Relaxed surfaces of TaN4Al2H2 (R-3m)

Miller indices refer to the conventional cell with roughly a = 3.1 Å, c = 32.7 Å. A slab's termination, or an adsorbate's site, needn't be the most stable one. Unless it was free, the lattice is the bulk crystal's, which may come from another functional.

A (0001) slab (2 Al, 2 H, 4 N and 1 Ta atoms), relaxed in r2SCAN:
9
Lattice="3.1092 0 0 -1.5546 2.6927 0 0 0 24.1815" pbc="T T F"
H 0 0 7.442
N 0 0 8.465
Al 0 1.795 9.113
N 0 1.795 10.924
Ta 0 0 12.091
N 1.555 0.898 13.258
Al 1.555 0.898 15.069
N 0 0 15.717
H 0 0 16.74
